Relaxed surfaces of Hf5Al3C (P63/mcm)

Miller indices refer to the conventional cell with roughly a = 8.2 Å, c = 5.7 Å. A slab's termination, or an adsorbate's site, needn't be the most stable one. Unless it was free, the lattice is the bulk crystal's, which may come from another functional.

A (21-31) slab (30 Al, 10 C and 50 Hf atoms), relaxed in r2SCAN with the first 30 atoms held:
90
Lattice="9.9091 0 0 3.1664 13.5916 0 0 0 26.6696" pbc="T T F"
Hf 3.182 1.724 11.218
Hf 6.579 0.776 11.545
Al 8.373 5.358 11.576
C 4.873 5.97 11.946
Al 11.281 6.581 12.316
Hf 3.166 11.164 12.347
Hf 8.203 2.766 12.749
Hf 6.563 10.216 12.674
Hf 3.315 4.605 12.961
Al 7.589 13.217 13.012
Al 1.092 2.318 13.055
Hf 4.193 7.856 13.087
C 6.497 7.96 13.15
Al 8.735 0.01 13.245
Hf 8.8 8.063 13.213
Al 5.405 2.702 13.288
Hf 9.679 11.314 13.338
Hf 6.43 5.704 13.626
Hf 4.791 13.153 13.551
Hf 9.827 4.756 13.953
Al 11.621 9.338 13.984
C 8.121 9.949 14.354
Al 4.621 10.561 14.724
Hf 3.248 1.552 14.755
Hf 6.645 0.604 15.082
Hf 11.451 6.746 15.156
Al 7.671 3.606 15.42
Hf 6.563 8.585 15.369
Al 4.341 6.298 15.463
Hf 7.442 11.836 15.495
Hf 6.666 2.963 7.635
Al 8.218 12.6 7.595
Hf 10.045 2.288 8
Hf 4.974 8.192 8.017
Al 11.058 5.246 8.109
C 3.228 13.586 8.204
Al 5.404 5.439 8.34
Al 7.829 8.199 8.295
Hf 7.767 0.074 8.4
Hf 2.316 0.128 8.474
Al 2.222 8.54 8.531
Hf 9.899 10.417 8.479
Hf 3.2 3.351 8.658
Hf 8.179 5.208 8.671
Hf 6.407 10.562 8.929
Hf 3.271 11.439 8.857
Al 5.083 1.263 9.133
C 1.628 1.987 9.535
Hf 9.901 7.116 9.895
Al 8.108 2.645 9.963
Hf 3.327 6.244 10.243
Hf 8.154 12.236 10.416
Al 4.293 9.232 10.518
Al 11.046 12.037 10.624
Hf 9.994 0.658 10.661
Hf 0.943 3.925 10.717
Al 8.493 9.47 10.735
C 3.266 3.96 10.752
Hf 5.592 4.069 10.815
Hf 6.387 7.297 10.889
Al 5.31 12.308 10.884
Hf 11.322 9.249 11.143
Al 1.952 3.872 15.511
C 9.726 11.941 15.545
Hf 9.716 1.646 15.61
Hf 12.059 11.998 15.585
Al 8.632 6.651 15.71
Hf 4.823 3.635 15.951
Hf 9.657 9.643 16.032
Al 4.904 13.303 16.334
Hf 3.288 8.753 16.41
C 8.189 0.299 16.775
Al 4.759 1.096 17.226
Hf 6.543 5.488 17.336
C 1.978 4.47 17.438
Hf 9.754 4.48 17.384
Hf 9.776 12.534 17.634
Hf 4.657 10.832 17.667
Hf 7.531 2.174 17.805
Hf 2.097 2.337 17.847
Al 11.095 7.748 17.939
Al 7.441 10.259 17.886
C 9.782 2.319 18.034
Hf 3.39 5.781 18.09
Al 5.505 8.008 18.129
Al 11.731 10.526 18.135
Hf 9.708 0.054 18.288
Hf 8.354 7.593 18.302
Hf 6.393 12.864 18.618
Al 4.983 3.407 18.804

A (10-12) slab (24 Al, 8 C and 40 Hf atoms), relaxed in r2SCAN with the first 28 atoms held:
72
Lattice="8.1242 0 0 0 15.1722 0 0 0 25.2701" pbc="T T F"
Hf 7.215 4.113 10.857
Hf 4.972 11.699 10.857
Hf 0 7.533 11.008
Hf 4.062 15.119 11.008
Hf 1.819 2.652 11.446
Al 4.845 2.652 11.446
Hf 2.243 10.238 11.446
Al 7.341 10.238 11.446
Hf 4.062 5.357 11.885
Hf 0 12.944 11.885
Hf 7.215 1.191 12.036
Hf 4.972 8.777 12.036
Al 1.639 0.018 12.508
Al 2.423 7.605 12.508
C 0 3.182 12.762
C 4.062 10.768 12.762
Al 6.485 6.346 13.016
Al 5.701 13.932 13.016
Hf 0.91 5.174 13.488
Hf 3.153 12.76 13.488
Hf 4.062 1.007 13.639
Hf 0 8.593 13.639
Al 3.279 3.713 14.077
Hf 6.305 3.713 14.077
Al 0.783 11.299 14.077
Hf 5.881 11.299 14.077
Hf 4.062 6.418 14.516
Hf 0 14.004 14.516
Al 6.433 4.376 7.887
Al 5.754 11.963 7.887
Hf 0.932 3.325 8.409
Hf 0.149 6.333 8.389
Hf 3.13 10.911 8.409
Hf 3.913 13.919 8.389
C 8.11 1.473 8.526
C 4.077 9.059 8.526
Al 3.21 1.551 8.761
Al 0.852 9.137 8.761
Hf 6.098 1.663 9.035
Hf 6.088 9.249 9.035
Hf 3.961 4.184 9.191
Hf 0.101 11.77 9.191
Hf 0.967 0.004 9.668
Hf 3.095 7.59 9.668
Al 5.762 6.421 9.807
Al 6.424 14.007 9.807
C 8.109 2.073 10.021
C 4.078 9.66 10.021
Al 1.633 5.261 10.468
Al 2.429 12.847 10.468
Hf 0.926 2.189 14.605
Hf 3.136 9.775 14.605
Al 6.479 1.09 15.108
Al 5.707 8.676 15.108
C 0.013 4.282 15.456
C 4.049 11.868 15.456
Hf 7.161 6.284 15.822
Al 1.664 7.48 15.771
Hf 5.025 13.871 15.822
Al 2.398 15.066 15.771
Hf 4.157 2.16 16.356
Hf 1.946 4.678 16.427
Hf 8.029 9.746 16.356
Hf 2.116 12.264 16.427
Al 4.916 4.81 16.792
Al 7.271 12.396 16.792
Hf 7.207 3.136 17.027
Hf 4.98 10.722 17.027
Hf 7.97 0.013 17.168
Hf 4.216 7.599 17.168
Al 1.602 2.11 17.614
Al 2.46 9.696 17.614

A (21-32) slab (36 Al, 12 C and 60 Hf atoms), relaxed in r2SCAN with the first 41 atoms held:
108
Lattice="9.9091 0 0 3.4124 16.8687 0 0 0 26.726" pbc="T T F"
Hf 9.991 1.892 11.38
Hf 11.697 10.326 11.38
Al 11.528 13.171 11.431
Hf 3.479 2.888 11.491
Al 8.899 9.79 11.466
Hf 3.561 15.233 11.694
Al 4.587 10.037 11.84
Hf 5.716 5.064 11.926
C 3.412 5.131 12.027
C 5.119 13.565 12.027
Hf 1.109 5.198 12.128
Al 2.238 0.224 12.214
Hf 6.676 11.897 12.36
Al 7.835 0.471 12.588
Hf 3.346 7.373 12.563
Al 8.619 13.959 12.623
Hf 6.743 8.37 12.674
Hf 8.449 16.804 12.674
Hf 8.367 3.174 13.32
Hf 10.073 11.609 13.32
Al 5.569 2.638 13.406
Al 8.197 6.019 13.371
Hf 3.561 12.605 13.431
Hf 10.14 8.081 13.634
Al 1.256 2.886 13.78
Hf 5.798 14.781 13.866
C 1.788 6.413 13.967
C 3.494 14.848 13.967
Hf 11.1 14.915 14.068
Al 2.32 9.941 14.154
Hf 3.346 4.745 14.3
Hf 9.925 0.221 14.503
Al 7.917 10.188 14.528
Hf 3.412 1.218 14.614
Al 5.288 6.807 14.563
Hf 5.119 9.652 14.614
Hf 6.743 4.457 15.26
Al 5.651 12.355 15.346
Hf 8.449 12.891 15.26
Al 8.279 15.736 15.311
Hf 10.14 5.453 15.371
Hf 7.025 16.275 7.604
Hf 6.496 0.419 7.948
Hf 6.861 12.523 8.037
C 6.607 2.612 8.056
Al 7.577 7.486 8.163
Al 8.994 14.439 8.185
Hf 8.773 2.645 8.344
C 8.231 10.881 8.316
Hf 4.347 2.634 8.388
Al 4.808 14.74 8.552
Hf 9.851 5.705 8.7
Hf 9.705 9.431 8.725
Hf 6.598 4.789 8.786
Hf 11.95 14.35 8.8
Al 11.752 11.55 8.888
Al 1.541 3.439 9.349
Hf 1.666 0.527 9.382
Hf 3.566 9.155 9.351
Al 8.721 0.161 9.602
Hf 6.723 10.054 9.725
Hf 3.447 5.514 9.877
Al 4.445 0.401 10.018
C 5.028 3.875 10.042
Hf 9.075 12.261 10.035
C 6.742 12.292 10.144
Al 5.623 7.367 10.153
Hf 4.409 12.368 10.244
Al 11.308 7.573 10.403
Hf 6.575 2.198 10.563
Hf 10.01 15.495 10.607
Al 8.526 4.259 10.721
Hf 8.492 7.11 10.741
Hf 6.697 14.549 10.654
Hf 6.846 0.916 15.456
Hf 2.477 7.596 15.747
Al 11.246 12.623 15.815
C 10.054 7.702 15.851
C 11.791 16.132 15.919
Al 8.947 2.743 16.036
Hf 7.711 7.725 15.954
Hf 3.473 14.469 16.203
Al 4.696 2.928 16.401
Hf 10.141 9.967 16.424
Hf 1.874 2.653 16.597
Hf 3.503 10.92 16.567
Al 5.376 16.581 16.561
Hf 4.922 5.616 17.217
Al 4.973 8.435 17.167
Hf 6.904 14.189 17.239
Hf 7.055 10.595 17.31
Hf 10.288 15.173 17.268
Al 2.111 5.298 17.476
C 8.442 9.042 17.631
Hf 9.073 0.43 17.706
Al 7.853 5.404 17.691
Hf 4.5 0.433 17.769
C 6.717 0.489 17.936
Al 9.207 12.494 17.909
Hf 9.868 7.441 17.99
Hf 6.886 2.646 18.079
Al 2.424 9.03 18.267
Al 4.732 12.778 18.374
Hf 9.875 3.642 18.476
Hf 11.876 12.062 18.578
Al 1.801 1.341 19.036
Al 12.499 14.714 19.06
Hf 5.237 15.497 19.118
